Relaxed crystal structures

Rb3KPd2O4 (Pmm2), relaxed in r2SCAN:
{"group": "Pmm2", "cell": {"a": 3.183, "b": 6.162, "c": 8.908}, "sites": [["K", "1b", 0, 0.5, 0.172], ["Rb", "1b", 0, 0.5, 0.8212], ["Rb", "1c", 0.5, 0, 0.317], ["Rb", "1c", 0.5, 0, 0.6746], ["Pd", "1a", 0, 0, 0.0011], ["Pd", "1d", 0.5, 0.5, 0.4927], ["O", "2h", 0.5, 0.216, 0.003], ["O", "2g", 0, 0.2864, 0.494]]}

Rb3KPd2O4 (C2), relaxed in r2SCAN:
{"group": "C2", "cell": {"a": 6.939, "b": 8.919, "c": 6.361, "beta": 117.34}, "sites": [["K", "2a", 0, 0.173, 0], ["Rb", "2a", 0, 0.8238, 0], ["Rb", "2b", 0, 0.1811, 0.5], ["Rb", "2b", 0, 0.8227, 0.5], ["Pd", "4c", 0.5009, 0.0015, 0.25], ["O", "4c", 0.285, 0.0057, 0.3901], ["O", "4c", 0.2852, 0.0006, 0.8945]]}

Rb2PdO2 (Immm), relaxed in r2SCAN:
{"group": "Immm", "cell": {"a": 5.589, "b": 3.209, "c": 10.574}, "sites": [["Rb", "4i", 0, 0, 0.3313], ["Pd", "2a", 0, 0, 0], ["O", "4j", 0.5, 0, 0.3762]]}

Rb2PdO2 (I4/mmm), relaxed in r2SCAN:
{"group": "I4/mmm", "cell": {"a": 4.184, "c": 13.566}, "sites": [["Rb", "4e", 0, 0, 0.3492], ["Pd", "2a", 0, 0, 0], ["O", "4e", 0, 0, 0.1366]]}
